Relaxed surfaces of CaHf3N4 (R-3m)

Miller indices refer to the conventional cell with roughly a = 3.2 Å, c = 32.4 Å. A slab's termination, or an adsorbate's site, needn't be the most stable one. Unless it was free, the lattice is the bulk crystal's, which may come from another functional.

A (01-18) slab (4 Ca, 12 Hf and 16 N atoms), relaxed in RPBE:
32
Lattice="3.2703 0 0 0 13.2898 0 0 0 22.3092" pbc="T T F"
N 0 3.271 7.53
Ca 1.635 5.278 7.508
N 0 0.171 7.667
Hf 1.635 1.875 7.738
N 0 7.205 7.721
N 0 10.302 7.694
Hf 1.635 8.666 7.858
Hf 1.635 11.888 7.864
N 1.635 1.776 9.836
N 1.635 8.661 9.938
Hf 0 0.225 10.025
Ca 0 3.657 9.973
N 1.635 5.479 10.008
Hf 0 6.973 10.036
N 1.635 11.928 10.008
Hf 0 10.322 10.07
Hf 1.635 8.624 12.239
N 0 0.178 12.301
Ca 1.635 1.999 12.336
Hf 1.635 5.432 12.284
N 0 7.018 12.301
Hf 1.635 11.973 12.273
N 0 10.285 12.371
N 0 3.88 12.473
Hf 0 7.058 14.445
Hf 0 10.28 14.451
Hf 0 3.781 14.571
N 1.635 5.486 14.642
N 1.635 8.645 14.615
N 1.635 11.741 14.588
Ca 0 0.379 14.801
N 1.635 2.385 14.779

A (01-18) slab with H added as an adsorbate (8 Ca, 1 H, 24 Hf and 32 N atoms), relaxed in RPBE with the first 32 atoms held:
65
Lattice="6.5406 0 0 0 13.2898 0 0 0 22.3092" pbc="T T F"
N 0 3.271 6.28
N 3.27 3.271 6.28
Ca 1.635 5.278 6.258
Ca 4.905 5.278 6.258
N 0 0.171 6.417
N 3.27 0.171 6.417
N 0 10.302 6.444
N 3.27 10.302 6.444
Hf 1.635 1.875 6.488
Hf 4.905 1.875 6.488
N 0 7.205 6.471
N 3.27 7.205 6.471
Hf 1.635 8.666 6.608
Hf 4.905 8.666 6.608
Hf 1.635 11.888 6.614
Hf 4.905 11.888 6.614
N 1.635 1.776 8.586
N 4.905 1.776 8.586
Ca 0 3.657 8.723
Ca 3.27 3.657 8.723
N 1.635 8.661 8.688
N 4.905 8.661 8.688
Hf 0 0.225 8.775
Hf 3.27 0.225 8.775
N 1.635 5.479 8.758
N 4.905 5.479 8.758
Hf 0 6.973 8.786
Hf 3.27 6.973 8.786
Hf 0 10.322 8.82
Hf 3.27 10.322 8.82
N 1.635 11.928 8.758
N 4.905 11.928 8.758
Hf 1.618 8.603 10.994
Hf 4.923 8.603 10.994
Hf 1.632 11.968 11.022
Hf 4.909 11.968 11.022
N 0 0.171 11.062
N 3.27 0.168 11.056
Ca 1.634 2 11.087
Ca 4.906 2 11.087
Hf 1.616 5.445 11.053
Hf 4.925 5.445 11.053
N 0 7.02 11.084
N 3.27 7.02 11.083
N 0 10.269 11.131
N 3.27 10.271 11.126
N 0 3.883 11.231
N 3.27 3.882 11.222
Hf 3.27 7.051 13.221
Hf 0 10.274 13.215
Hf 3.27 10.278 13.198
Hf 0 3.765 13.333
Hf 3.27 3.775 13.311
N 1.644 8.646 13.324
N 4.896 8.646 13.324
N 1.634 11.732 13.337
N 4.906 11.732 13.337
N 1.653 5.473 13.366
N 4.887 5.473 13.366
N 1.632 2.375 13.525
N 4.909 2.375 13.525
Hf 0 7.052 13.469
Ca 0 0.375 13.561
Ca 3.27 0.378 13.559
H 0 7.12 15.38
